Relaxed structures from a DFT study of a Si dangling bond (backed by three Si) near the interface of HfSiO4 on Si(001)

They can include metastable forms and reference structures, such as a clean host or a free molecule. Learned potentials proposed many of the starting structures, and made any amorphous part.

A reaction's end (H5Hf19O88Si123, charge +1), relaxed in r2SCAN:
235
Lattice="10.8885 0 0 0 10.8885 0 -1.2979 0.0441 32.6726" pbc="T T T"
O 3.564 6.802 0.027
O 9.261 1.416 0.123
O 1.213 3.927 0.062
Si 4.815 5.774 0.417
Si 0.254 5.206 0.469
Si 5.695 10.253 0.522
Si 8.121 2.491 0.614
Si 10.383 0.359 0.684
Si 2.289 2.869 0.735
Si 2.543 7.911 0.733
Si 7.47 8.647 0.712
Si 9.332 4.171 1.728
Si 6.522 1.251 1.797
Si 6.448 6.85 1.798
Si 3.852 9.522 1.843
Si 3.861 4.137 1.884
Si 9.252 9.576 1.903
Si 1.06 1.413 2.053
Si 1.116 6.706 2.075
Si 7.896 5.477 3.091
Si 5.207 2.69 3.157
Si 10.59 8.164 3.243
Si 2.484 10.879 3.231
Si 7.896 0.027 3.296
Si 10.592 2.845 3.291
Si 5.135 8.148 3.282
Si 2.528 5.412 3.384
Si 6.576 4.085 4.508
Si 3.82 1.384 4.575
Si 9.25 1.428 4.618
Si 9.199 6.814 4.566
Si 1.104 9.523 4.582
Si 6.518 9.532 4.618
Si 1.093 4.098 4.686
Si 3.836 6.821 4.698
Si 10.635 0.032 5.927
Si 5.232 5.429 5.948
Si 5.162 0.025 5.957
Si 2.455 2.707 5.983
Si 7.892 2.77 5.962
Si 10.588 5.489 5.96
Si 2.442 8.193 5.993
Si 7.874 8.166 5.967
Si 1.09 1.358 7.345
Si 6.528 1.395 7.303
Si 3.831 4.095 7.299
Si 9.251 4.118 7.338
Si 1.062 6.838 7.321
Si 3.805 9.562 7.344
Si 9.261 9.554 7.281
Si 6.541 6.802 7.352
Si 7.893 0.019 8.639
Si 2.451 5.468 8.638
Si 2.446 0.017 8.72
Si -0.275 2.743 8.687
Si 5.18 2.75 8.668
Si 7.902 5.461 8.723
Si -0.284 8.206 8.668
Si 5.164 8.181 8.693
Si 3.834 1.405 10.034
Si 9.221 1.375 10.025
Si 1.112 4.12 10.021
Si 3.776 6.821 10.041
Si 9.26 6.858 10.048
Si 6.551 9.554 10.033
Si 6.515 4.097 10.065
Si 1.069 9.531 10.058
Si 5.194 0.041 11.383
Si 7.853 2.706 11.416
Si 2.499 2.787 11.38
Si -0.246 5.496 11.37
Si 5.145 5.477 11.405
Si 2.424 8.171 11.428
Si 7.893 8.198 11.421
Si -0.314 10.898 11.375
Si 1.105 1.388 12.623
Si 9.247 4.126 12.656
Si 3.833 9.564 12.713
Si 6.494 1.362 12.846
Si 3.83 4.13 12.823
Si 1.07 6.817 12.826
Si 6.496 6.842 12.762
Si 9.233 9.566 12.803
Si -0.231 2.764 13.918
Si 2.443 0.052 13.994
Si 7.857 5.416 14.037
Si 5.166 8.255 14.139
Si 5.153 2.754 14.232
Si 2.469 5.486 14.199
Si -0.321 8.186 14.17
Si 7.852 10.873 14.214
Si 9.322 1.462 15.293
Si 1.046 4.051 15.404
Si 9.086 6.835 15.439
Si 1.152 9.588 15.399
Si 3.664 1.39 15.497
Si 3.852 6.882 15.549
Si 6.597 4.092 15.56
Si 6.513 9.509 15.685
Si -0.12 0.22 16.615
Si -0.505 5.306 16.586
Si 5.618 5.883 16.711
Si 8.343 2.985 16.772
Si 2.726 8.538 16.815
Si 4.885 10.803 16.825
Si 2.014 2.471 16.868
Si 7.307 7.558 16.879
O 9.355 4.205 17.251
O 0.902 1.304 17.403
O 3.83 9.656 17.535
H 9.99 10.348 17.622
O 0.318 6.169 17.69
O 5.334 0.838 18.112
O 8.155 2.057 18.075
H 5.252 5.524 18.104
O 2.379 3.032 18.345
O 2.045 8.224 18.276
O 7.595 7.559 18.501
Hf 0.551 7.191 19.306
O 3.113 0.67 19.607
Si 4.744 1.027 19.599
O -0.377 0.49 19.811
O 9.866 8.586 19.759
Hf 8.779 1.759 19.923
Hf 1.471 2.129 19.909
Hf 3.155 9.438 19.856
O 9.767 5.917 20.003
O -0.169 3.285 20.119
O 4.13 7.764 20.058
O 5.05 2.473 20.229
O 4.287 5.078 20.241
O 7.466 0.411 20.294
O 1.224 9.268 20.31
O 8.268 3.671 20.427
O 1.91 6.308 20.354
Hf 8.204 7.321 20.352
Si -0.28 9.88 20.469
O 5.153 10.563 20.473
Si 9.664 4.413 20.699
Si 3.493 6.415 20.722
Si 4.184 3.647 20.986
O 2.647 3.187 21.057
O 7.537 9.01 21.276
Si 6.572 10.39 21.426
O 6.988 6.269 21.663
O 1.335 0.99 21.837
O 3.12 9.778 22.043
O -0.687 9.949 22.033
O 9.269 1.707 22.099
O 9.899 4.745 22.279
O 3.635 6.629 22.304
O 9.251 7.385 22.361
O 4.838 3.915 22.486
O 6.86 0.586 22.644
O 5.674 9.266 22.633
Si 2.615 0.327 22.656
O 3.793 1.364 22.918
Si 7.949 1.699 23.113
Hf -0.253 0.468 23.235
Si 9.609 6.042 23.215
Hf 7.292 8.022 23.187
O 7.243 3.13 23.347
Hf 6.492 5.081 23.305
Hf 4.084 8.215 23.361
O 5.69 6.995 23.933
O 1.985 7.987 23.948
O 1.779 0.05 24.037
O 8.197 5.905 24.049
Hf 4.595 2.683 24.161
O -0.003 6.152 24.185
O 8.844 1.032 24.343
O 7.775 9.149 24.675
Si 1.306 6.798 24.852
O -0.313 10.037 24.874
O 5.744 1.339 24.988
O 5.611 4.408 25.166
O 2.432 5.673 25.189
O 3.051 3.126 25.324
O 3.796 9.103 25.331
Hf 1.556 9.452 25.542
Hf 8.798 10.346 25.766
Si 2.556 4.401 26.189
O 0.937 7.679 26.165
Si 5.906 1.112 26.556
Si 4.494 9.269 26.795
O -1.001 1.101 26.937
O 1.105 4.257 26.931
O 7.429 0.66 26.951
O 4.975 10.783 26.99
O 5.756 8.275 27.118
Hf 5.725 4.423 27.185
O 1.3 10.547 27.196
O 5.629 2.506 27.286
O 3.616 4.653 27.431
O 9.037 9.174 27.364
O 7.638 4.727 27.734
Si 0.274 0.693 27.796
O 3.403 8.98 27.925
O 1.179 1.957 28.368
Si 5.927 7.65 28.607
Hf 8.457 1.07 28.677
O 5.18 6.229 28.678
O 9.58 3.163 28.847
Hf 0.618 4.059 28.766
Si 8.575 8.866 28.866
Si 8.668 4.568 28.973
O 7.5 7.63 28.984
O 3.641 0.871 29.067
O -0.892 5.564 29.066
O -0.525 0.249 29.171
Si 2.369 1.681 29.539
O 5.284 3.831 29.52
O 7.907 10.213 29.466
O 1.635 5.679 29.64
O 7.179 2.038 29.742
Hf 3.694 5.04 29.687
O -0.996 8.474 29.785
O 5.204 8.653 29.765
Hf 3.33 9.857 29.769
O 2.424 3.284 29.878
O 1.683 8.738 30.059
O 7.757 4.502 30.322
Si 6.566 3.367 30.406
Hf 0.218 6.966 30.447
O 1.709 0.54 30.529
H 5.752 8.828 30.554
Hf 0.209 10.049 30.757
O 3.987 5.402 31.569
O 4.046 10.245 31.601
O -0.957 6.072 31.726
O 6.119 3.149 31.934
H 6.592 8.327 31.985
O -0.999 10.834 32.029
O 0.338 8.404 32.099
H 1.664 2.199 32.296

A reaction's end (H5Hf19O88Si123, charge +1), relaxed in r2SCAN:
235
Lattice="10.8885 0 0 0 10.8885 0 -1.2979 0.0441 32.6726" pbc="T T T"
O 9.286 1.45 0.146
O 1.277 3.986 0.061
O 3.696 6.84 0.119
Si 0.295 5.25 0.469
Si 4.899 5.773 0.467
Si 5.778 10.431 0.615
Si 10.389 0.382 0.737
Si 8.167 2.538 0.665
Si 2.332 2.91 0.745
Si 2.622 7.94 0.693
Si 7.482 8.723 0.671
Si 9.389 4.219 1.753
Si 6.52 6.905 1.798
Si 3.891 9.598 1.802
Si 6.609 1.334 1.934
Si 3.903 4.162 1.92
Si 9.247 9.612 1.939
Si 1.163 6.773 2.05
Si 1.091 1.459 2.06
Si 7.954 5.535 3.108
Si 2.527 0.04 3.228
Si 5.244 2.751 3.229
Si 10.628 8.207 3.244
Si 10.637 2.886 3.315
Si 5.177 8.207 3.257
Si 7.959 0.063 3.38
Si 2.56 5.466 3.383
Si 6.629 4.15 4.54
Si 3.856 1.414 4.605
Si 9.257 6.854 4.587
Si 1.15 9.566 4.584
Si 6.548 9.561 4.644
Si 9.315 1.474 4.666
Si 1.139 4.146 4.7
Si 3.881 6.877 4.687
Si -0.195 0.067 5.955
Si 5.197 0.053 5.984
Si 2.494 2.746 6.001
Si 7.937 2.813 5.987
Si 5.271 5.488 5.96
Si 10.633 5.522 5.982
Si 2.484 8.23 5.998
Si 7.916 8.197 5.983
Si 6.571 1.426 7.318
Si 3.877 4.134 7.308
Si 1.111 6.87 7.335
Si 9.306 9.585 7.295
Si 1.14 1.393 7.372
Si 9.297 4.152 7.364
Si 6.585 6.838 7.374
Si 3.843 9.588 7.366
Si 2.49 0.044 8.742
Si 7.934 0.045 8.655
Si -0.234 2.769 8.71
Si 5.222 2.781 8.679
Si 2.492 5.493 8.655
Si 7.942 5.489 8.743
Si -0.241 8.232 8.679
Si 5.205 8.209 8.715
Si 3.882 1.429 10.048
Si 9.262 1.396 10.043
Si 1.157 4.139 10.043
Si 6.558 4.119 10.08
Si 3.818 6.841 10.057
Si 9.307 6.881 10.062
Si 1.11 9.553 10.073
Si 6.594 9.579 10.053
Si -0.276 0.026 11.391
Si 5.232 0.062 11.401
Si 7.891 2.722 11.431
Si 2.542 2.795 11.402
Si -0.205 5.515 11.386
Si 5.182 5.491 11.418
Si 2.463 8.187 11.442
Si 7.94 8.216 11.437
Si 1.15 1.386 12.645
Si 9.291 4.137 12.668
Si 3.869 9.579 12.728
Si 3.873 4.138 12.839
Si 1.112 6.832 12.842
Si 6.539 6.854 12.766
Si 9.282 9.58 12.822
Si 6.533 1.378 12.863
Si -0.182 2.775 13.927
Si 2.468 0.036 14.032
Si 7.888 5.417 14.041
Si 5.213 8.269 14.138
Si 2.507 5.49 14.21
Si -0.274 8.197 14.195
Si 7.895 10.888 14.223
Si 5.186 2.756 14.255
Si 9.373 1.471 15.296
Si 1.09 4.055 15.423
Si 9.117 6.84 15.43
Si 3.687 1.389 15.516
Si 3.909 6.881 15.537
Si 1.197 9.565 15.474
Si 6.639 4.09 15.575
Si 6.554 9.523 15.686
Si -0.092 0.224 16.639
Si -0.472 5.318 16.576
Si 5.661 5.886 16.716
Si 8.395 2.99 16.777
Si 4.92 10.803 16.831
Si 2.044 2.471 16.9
Si 7.343 7.568 16.865
Si 2.812 8.493 16.865
O 9.399 4.218 17.261
O 0.923 1.309 17.434
O 0.359 6.222 17.647
O 3.904 9.633 17.57
H 9.988 10.371 17.637
O 5.345 0.867 18.103
O 8.205 2.045 18.066
H 5.28 5.558 18.115
O 2.411 3.017 18.381
O 2.268 8.077 18.367
O 7.622 7.573 18.484
Hf 0.59 7.182 19.297
O 3.12 0.643 19.627
Si 4.751 1.012 19.591
O 9.923 8.56 19.748
O -0.356 0.464 19.835
Hf 8.798 1.732 19.921
Hf 1.483 2.092 19.932
Hf 3.214 9.414 19.905
O 9.802 5.884 19.95
O -0.159 3.246 20.094
O 5.055 2.451 20.234
O 7.468 0.392 20.257
O 4.232 5.071 20.317
Hf 8.253 7.288 20.323
O 1.263 9.269 20.252
O 8.284 3.642 20.407
O 1.808 6.217 20.432
O 5.171 10.515 20.415
Si -0.246 9.855 20.482
O 4.016 7.746 20.613
Si 9.683 4.388 20.66
Si 4.189 3.605 21.016
Si 3.336 6.271 20.958
O 2.653 3.145 21.089
O 7.66 9.004 21.228
Si 6.607 10.335 21.383
O 7.068 6.201 21.603
O 1.308 0.996 21.903
O 3.098 9.823 22.048
O 9.266 1.648 22.105
O -0.612 9.895 22.059
O 9.918 4.708 22.238
O 9.296 7.356 22.324
O 4.88 3.862 22.495
O 5.753 9.194 22.464
O 6.849 0.546 22.609
O 3.381 6.323 22.553
Si 2.592 0.339 22.719
O 3.758 1.385 22.958
Si 7.932 1.648 23.106
Hf 7.336 7.996 23.134
Hf 4.097 8.141 23.102
Si 9.653 6.01 23.169
Hf -0.277 0.437 23.276
Hf 6.544 5.04 23.274
O 7.272 3.091 23.359
O 5.717 6.924 23.748
O 8.25 5.878 24.019
O 0.091 6.124 24.066
O 2.095 8.029 24.112
O 1.76 10.912 24.102
Hf 4.545 2.709 24.204
O 8.8 0.975 24.349
O 7.768 9.104 24.66
O 4.307 9.216 24.81
Si 1.296 6.8 24.875
O 5.648 1.311 25.007
O -0.349 10.071 24.983
O 5.593 4.389 25.185
O 2.965 3.133 25.327
O 2.387 5.704 25.343
Hf 1.502 9.426 25.599
Hf 8.719 10.319 25.809
O 0.712 7.687 26.105
Si 2.468 4.368 26.245
Si 4.604 9.187 26.356
Si 5.815 1.075 26.572
O 7.363 0.702 26.945
O -1.052 1.064 26.953
O 1.006 4.206 26.96
O 5.603 8.072 26.97
O 3.107 8.948 27.018
O 4.987 10.635 26.982
Hf 5.626 4.389 27.211
O 5.484 2.454 27.313
O 1.238 10.48 27.431
O 3.52 4.558 27.495
O 8.807 9.208 27.467
O 7.542 4.678 27.747
Si 0.165 0.683 27.887
O 1.07 1.947 28.43
Si 5.601 7.7 28.577
Hf 8.345 1.099 28.698
O 5.04 6.18 28.686
Hf 0.544 4.024 28.8
O 3.474 0.805 28.924
O 9.496 3.157 28.877
Hf 2.925 9.72 28.903
Si 8.578 4.556 28.977
O -0.989 5.563 29.027
Si 8.31 8.925 28.977
O 7.143 7.788 29.084
O -0.672 0.273 29.24
O 4.559 8.693 29.335
Si 2.291 1.633 29.581
O 5.214 3.807 29.574
O 7.732 10.32 29.554
Hf 3.624 5.01 29.74
O 1.547 5.645 29.658
O 1.415 8.671 29.661
O 7.106 2.073 29.797
O 2.368 3.231 29.928
O 9.631 8.483 29.881
O 7.693 4.54 30.343
Hf 0.071 6.967 30.318
O 1.614 0.479 30.526
Si 6.508 3.403 30.463
Hf 0.127 10.024 30.76
H 4.974 0.053 31.146
O 3.985 5.357 31.611
O -0.985 6.099 31.717
O 4.174 10.816 31.674
H 6.576 8.451 31.939
O 6.111 3.18 32.006
O 0.508 8.366 31.973
O -1.008 10.766 32.107
H 1.705 2.224 32.316

A reaction's end (H5Hf19O88Si123, charge +1), relaxed in r2SCAN:
235
Lattice="10.8885 0 0 0 10.8885 0 -1.2979 0.0441 32.6726" pbc="T T T"
O 1.202 3.936 0.044
O 3.557 6.806 0.027
O 9.227 1.412 0.123
Si 4.801 5.776 0.435
Si 5.626 10.253 0.442
Si 0.249 5.219 0.459
Si 8.097 2.491 0.636
Si 7.427 8.656 0.633
Si 10.342 0.342 0.681
Si 2.279 2.887 0.737
Si 2.546 7.924 0.733
Si 9.321 4.179 1.723
Si 6.473 1.24 1.77
Si 6.437 6.872 1.785
Si 3.843 9.531 1.846
Si 3.835 4.153 1.903
Si 9.19 9.569 1.886
Si 1.041 1.409 2.025
Si 1.097 6.724 2.062
Si 7.88 5.488 3.08
Si 5.184 2.69 3.151
Si 10.555 8.172 3.226
Si 2.462 10.885 3.222
Si 7.853 0.027 3.281
Si 10.577 2.842 3.278
Si 5.124 8.155 3.279
Si 2.501 5.43 3.388
Si 6.559 4.089 4.496
Si 3.799 1.386 4.573
Si 9.222 1.428 4.599
Si 9.182 6.816 4.562
Si 1.078 9.527 4.568
Si 6.497 9.535 4.622
Si 1.073 4.099 4.68
Si 3.819 6.832 4.696
Si 10.611 0.035 5.916
Si 5.214 5.432 5.941
Si 5.14 0.027 5.957
Si 2.438 2.711 5.98
Si 7.875 2.773 5.952
Si 10.569 5.488 5.956
Si 2.421 8.201 5.986
Si 7.859 8.169 5.965
Si 1.07 1.359 7.338
Si 6.514 1.397 7.298
Si 3.817 4.097 7.297
Si 9.235 4.117 7.334
Si 1.048 6.838 7.317
Si 6.526 6.802 7.348
Si 3.785 9.564 7.343
Si 9.247 9.555 7.279
Si 7.879 0.02 8.637
Si 2.438 5.469 8.637
Si 2.428 0.02 8.718
Si -0.29 2.743 8.685
Si 5.168 2.752 8.666
Si 7.888 5.461 8.721
Si -0.296 8.206 8.665
Si 5.149 8.182 8.691
Si 3.822 1.404 10.033
Si 9.21 1.374 10.025
Si 1.101 4.117 10.02
Si 3.766 6.819 10.041
Si 9.25 6.855 10.046
Si 6.539 9.553 10.032
Si 6.505 4.096 10.066
Si 1.059 9.53 10.058
Si 5.182 0.041 11.384
Si 7.845 2.704 11.418
Si 2.49 2.785 11.384
Si -0.255 5.493 11.371
Si 5.136 5.475 11.406
Si 2.416 8.17 11.43
Si 7.884 8.196 11.421
Si -0.323 10.898 11.376
Si 1.099 1.384 12.629
Si 9.243 4.12 12.661
Si 3.826 9.562 12.717
Si 6.485 1.36 12.848
Si 3.826 4.127 12.827
Si 1.065 6.811 12.826
Si 6.491 6.837 12.763
Si 9.228 9.564 12.803
Si -0.234 2.761 13.928
Si 2.437 0.047 14.004
Si 7.851 5.407 14.042
Si 5.165 8.252 14.14
Si 5.149 2.752 14.241
Si 2.465 5.482 14.204
Si -0.324 8.182 14.169
Si 7.848 10.871 14.215
Si 9.318 1.457 15.3
Si 1.05 4.044 15.417
Si 9.085 6.83 15.434
Si 1.148 9.577 15.409
Si 3.663 1.385 15.506
Si 3.856 6.877 15.549
Si 6.599 4.083 15.575
Si 6.516 9.503 15.687
Si -0.127 0.209 16.62
Si -0.504 5.308 16.585
Si 5.622 5.882 16.718
Si 8.353 2.979 16.792
Si 2.735 8.531 16.82
Si 4.893 10.798 16.828
Si 2.013 2.458 16.886
Si 7.317 7.553 16.884
O 9.357 4.211 17.257
O 0.9 1.29 17.4
O 3.843 9.648 17.541
H 9.983 10.349 17.637
O 0.318 6.183 17.681
O 5.351 0.828 18.115
O 8.193 2.058 18.104
H 5.249 5.53 18.11
O 2.075 8.21 18.29
O 2.381 3.002 18.369
O 7.624 7.552 18.503
Hf 0.575 7.174 19.311
O 3.142 0.653 19.628
Si 4.775 1.01 19.609
O -0.322 0.468 19.849
O 9.905 8.575 19.782
Hf 8.829 1.745 19.948
Hf 3.186 9.421 19.861
Hf 1.505 2.106 19.953
O 9.798 5.898 20.015
O -0.132 3.269 20.144
O 4.145 7.744 20.112
O 5.082 2.456 20.238
O 7.509 0.403 20.311
O 4.318 5.058 20.257
O 1.929 6.263 20.34
O 1.266 9.236 20.34
Hf 8.238 7.308 20.355
O 8.308 3.651 20.469
Si -0.235 9.857 20.509
O 5.196 10.547 20.476
Si 9.704 4.4 20.725
Si 3.5 6.379 20.745
Si 4.222 3.626 21.003
O 2.685 3.168 21.088
O 7.593 9 21.278
Si 6.616 10.376 21.437
O 7.031 6.247 21.666
O 1.378 0.961 21.898
O 9.327 1.68 22.123
O 3.162 9.764 22.057
O -0.628 9.918 22.078
O 9.955 4.741 22.301
O 3.609 6.575 22.33
O 9.281 7.373 22.364
O 4.883 3.892 22.5
O 5.734 9.254 22.616
Si 2.661 0.298 22.712
O 6.905 0.573 22.661
O 3.834 1.351 22.927
Si 8.001 1.685 23.119
Si 9.647 6.041 23.228
Hf 7.337 8.013 23.193
Hf -0.184 0.423 23.297
Hf 6.532 5.066 23.308
Hf 4.119 8.207 23.311
O 7.291 3.11 23.382
O 5.728 6.976 23.905
O 2.071 8.004 24.035
O 8.234 5.893 24.058
O 1.849 10.904 24.107
Hf 4.595 2.675 24.181
O 0.025 6.193 24.201
O 8.883 1.013 24.36
O 7.842 9.128 24.695
Si 1.33 6.824 24.888
O 5.684 1.292 25.031
O -0.236 10.046 24.97
O 5.613 4.395 25.177
O 2.428 5.669 25.217
O 3.973 9.227 25.172
O 3.032 3.116 25.325
Hf 1.747 9.436 25.71
Hf 8.856 10.356 25.758
Si 2.538 4.388 26.197
O 0.959 7.69 26.21
Si 5.92 1.108 26.59
Si 4.553 9.261 26.687
O 7.481 0.752 26.942
O -0.994 1.221 26.926
O 1.083 4.259 26.941
O 5.664 8.128 27.046
O 5.142 10.699 27.109
Hf 5.689 4.431 27.191
O 5.62 2.502 27.314
O 1.213 10.574 27.271
O 3.59 4.622 27.445
O 3.2 9.095 27.546
O 8.96 9.287 27.456
O 7.606 4.755 27.733
Si 0.228 0.749 27.822
O 1.12 1.998 28.417
Hf 8.497 1.263 28.605
Si 5.798 7.655 28.611
O 5.159 6.171 28.694
O 9.513 3.19 28.829
Hf 0.605 4.091 28.775
Si 8.51 8.82 28.897
Si 8.624 4.619 28.976
O 7.397 7.656 28.988
O 3.54 0.845 29.058
O -0.921 5.583 29.063
O -0.641 0.289 29.172
O 5.256 3.794 29.542
O 7.807 10.235 29.521
Si 2.313 1.69 29.586
O 1.619 5.699 29.636
O 5.023 8.684 29.569
Hf 3.686 5.027 29.715
Hf 3.354 9.779 29.654
O 7.17 2.023 29.782
O -1.08 8.491 29.828
O 2.404 3.3 29.893
O 1.627 8.76 29.938
H 7.019 10.177 30.079
O 7.726 4.509 30.327
Si 6.541 3.366 30.43
Hf 0.221 7.006 30.437
O 1.571 0.655 30.602
Hf 0.199 10.094 30.756
O 3.876 10.269 31.544
O 3.97 5.381 31.592
O -0.938 6.099 31.72
H 6.563 8.31 31.928
O 6.1 3.157 31.955
O -1.091 10.783 32.004
O 0.391 8.442 32.067
H 1.695 2.237 32.318

A reaction's end (H5Hf19O88Si123, charge +1), relaxed in r2SCAN:
235
Lattice="10.8885 0 0 0 10.8885 0 -1.2979 0.0441 32.6726" pbc="T T T"
O 9.241 1.443 0.132
O 1.205 3.948 0.054
O 3.582 6.829 0.059
Si 0.25 5.234 0.444
Si 4.799 5.769 0.398
Si 5.551 10.346 0.472
Si 8.109 2.527 0.619
Si 10.373 0.392 0.663
Si 2.283 2.895 0.728
Si 2.532 7.932 0.712
Si 7.314 8.775 0.958
Si 9.335 4.193 1.727
Si 6.483 1.287 1.772
Si 6.429 6.817 1.808
Si 3.843 4.159 1.893
Si 3.805 9.542 1.856
Si 9.263 9.6 1.901
Si 1.05 1.435 2.043
Si 1.107 6.726 2.057
Si 7.905 5.482 3.105
Si 2.454 0.012 3.241
Si 5.185 2.709 3.16
Si 10.578 8.161 3.244
Si 7.841 0.038 3.278
Si 10.583 2.861 3.287
Si 5.119 8.178 3.276
Si 2.508 5.433 3.381
Si 6.563 4.094 4.51
Si 3.804 1.398 4.581
Si 9.237 1.433 4.6
Si 9.189 6.825 4.579
Si 1.083 9.535 4.584
Si 6.498 9.543 4.63
Si 1.083 4.111 4.688
Si 3.825 6.828 4.695
Si 10.612 0.039 5.926
Si 5.221 5.439 5.95
Si 5.142 0.037 5.965
Si 2.442 2.72 5.988
Si 7.879 2.769 5.956
Si 10.579 5.495 5.966
Si 2.432 8.204 5.99
Si 7.862 8.177 5.973
Si 1.074 1.365 7.343
Si 6.518 1.4 7.307
Si 3.821 4.104 7.304
Si 9.242 4.118 7.336
Si 1.056 6.844 7.324
Si 3.791 9.568 7.349
Si 9.248 9.562 7.288
Si 6.529 6.809 7.356
Si 7.881 0.024 8.647
Si 2.442 5.474 8.644
Si 2.431 0.023 8.721
Si -0.286 2.747 8.69
Si 5.171 2.757 8.671
Si 7.892 5.463 8.722
Si -0.292 8.211 8.669
Si 5.152 8.186 8.698
Si 3.824 1.407 10.035
Si 9.213 1.378 10.03
Si 1.104 4.12 10.025
Si 3.769 6.824 10.047
Si 9.254 6.857 10.048
Si 6.541 9.556 10.039
Si 6.509 4.1 10.069
Si 1.061 9.534 10.062
Si 5.183 0.043 11.387
Si 7.847 2.707 11.422
Si 2.492 2.787 11.386
Si -0.253 5.495 11.373
Si 5.139 5.478 11.409
Si 2.417 8.173 11.434
Si 7.887 8.196 11.424
Si -0.321 10.901 11.38
Si 1.101 1.386 12.631
Si 9.244 4.123 12.663
Si 3.828 9.564 12.72
Si 6.486 1.362 12.849
Si 3.827 4.129 12.829
Si 1.066 6.812 12.828
Si 6.492 6.838 12.767
Si 9.229 9.565 12.804
Si -0.233 2.763 13.928
Si 2.437 0.049 14.005
Si 7.851 5.408 14.043
Si 5.165 8.253 14.142
Si 5.149 2.753 14.242
Si 2.465 5.482 14.206
Si -0.325 8.181 14.169
Si 7.846 10.871 14.213
Si 9.315 1.457 15.295
Si 1.05 4.044 15.418
Si 9.083 6.83 15.434
Si 1.147 9.575 15.404
Si 3.663 1.387 15.506
Si 6.599 4.083 15.576
Si 3.853 6.879 15.55
Si 6.517 9.503 15.686
Si -0.132 0.205 16.611
Si -0.503 5.309 16.586
Si 5.619 5.882 16.716
Si 8.353 2.976 16.794
Si 2.731 8.534 16.822
Si 4.892 10.797 16.825
Si 2.009 2.455 16.886
Si 7.315 7.552 16.887
O 9.357 4.21 17.25
O 0.896 1.284 17.378
O 3.843 9.646 17.524
H 9.976 10.343 17.624
O 0.319 6.189 17.673
O 5.349 0.825 18.11
O 8.192 2.049 18.096
H 5.244 5.525 18.106
O 2.063 8.217 18.283
O 2.373 2.998 18.366
O 7.62 7.548 18.5
Hf 0.569 7.176 19.313
O 3.137 0.651 19.616
Si 4.769 1.007 19.605
O -0.331 0.463 19.835
O 9.895 8.573 19.771
Hf 3.18 9.423 19.885
Hf 8.82 1.735 19.952
Hf 1.501 2.107 19.966
O 9.796 5.896 20.006
O -0.133 3.27 20.141
O 4.144 7.742 20.081
O 5.077 2.455 20.227
O 4.318 5.056 20.244
O 7.495 0.397 20.303
O 1.931 6.264 20.328
O 1.254 9.227 20.338
O 8.305 3.648 20.45
Hf 8.23 7.302 20.361
Si -0.246 9.854 20.502
O 5.185 10.545 20.473
Si 9.698 4.398 20.718
Si 3.504 6.381 20.729
Si 4.224 3.628 20.998
O 2.685 3.174 21.086
O 7.579 8.995 21.275
Si 6.605 10.372 21.439
O 7.027 6.238 21.656
O 1.371 0.959 21.881
O 9.318 1.672 22.11
O 3.153 9.762 22.051
O -0.644 9.916 22.067
O 9.944 4.739 22.294
O 3.617 6.583 22.311
O 9.279 7.369 22.353
O 4.885 3.891 22.491
O 5.717 9.251 22.614
Si 2.651 0.299 22.703
O 6.898 0.574 22.655
O 3.825 1.35 22.917
Si 8 1.677 23.121
Si 9.644 6.04 23.224
Hf 7.328 8.009 23.193
Hf -0.199 0.414 23.298
Hf 6.537 5.052 23.31
Hf 4.114 8.196 23.328
O 7.31 3.115 23.365
O 5.72 6.972 23.907
O 2.053 7.994 24.008
O 8.231 5.902 24.053
O 1.836 10.907 24.092
Hf 4.578 2.68 24.177
O 0.023 6.181 24.195
O 8.887 1.003 24.353
O 7.822 9.141 24.668
Si 1.331 6.815 24.878
O -0.244 10.026 24.948
O 5.698 1.321 25.009
O 5.615 4.393 25.163
O 2.435 5.664 25.208
O 3.93 9.191 25.199
O 3.023 3.112 25.325
Hf 1.706 9.439 25.689
Hf 8.847 10.326 25.783
Si 2.532 4.386 26.196
O 0.967 7.679 26.203
Si 5.911 1.109 26.572
Si 4.521 9.279 26.709
O 7.438 0.668 26.93
O 1.076 4.262 26.931
O -1.049 1.17 26.952
O 5.676 8.206 27.092
O 5.03 10.758 27.062
Hf 5.72 4.43 27.184
O 1.221 10.612 27.224
O 5.641 2.505 27.307
O 3.591 4.613 27.442
O 8.987 9.175 27.396
O 3.2 9.082 27.607
O 7.634 4.723 27.728
Si 0.218 0.762 27.813
O 1.143 1.998 28.399
O 5.19 6.155 28.636
Si 5.816 7.655 28.632
Hf 8.412 1.092 28.675
Hf 0.605 4.08 28.772
O 9.571 3.202 28.88
Si 8.488 8.888 28.891
Si 8.651 4.598 28.977
O 7.403 7.67 29.012
O 3.557 0.83 29.079
O -0.915 5.606 29.06
O -0.58 0.293 29.182
O 5.254 3.809 29.546
O 7.853 10.256 29.476
Si 2.324 1.684 29.578
O 1.622 5.706 29.638
Hf 3.685 5.039 29.666
O 4.96 8.556 29.662
Hf 3.361 9.758 29.653
O 7.182 2.067 29.794
O -1.069 8.503 29.808
O 2.418 3.299 29.89
O 1.631 8.761 29.951
O 7.729 4.551 30.324
Si 6.554 3.4 30.419
Hf 0.179 7.003 30.383
O 1.596 0.653 30.615
Hf 0.204 10.093 30.728
H 6.137 8.552 31.495
O 3.982 5.406 31.569
O 3.908 10.256 31.577
O -0.967 6.112 31.719
H 6.774 8.316 31.873
O 6.113 3.207 31.959
O -1.042 10.798 32.033
O 0.378 8.428 32.061
H 1.685 2.23 32.312
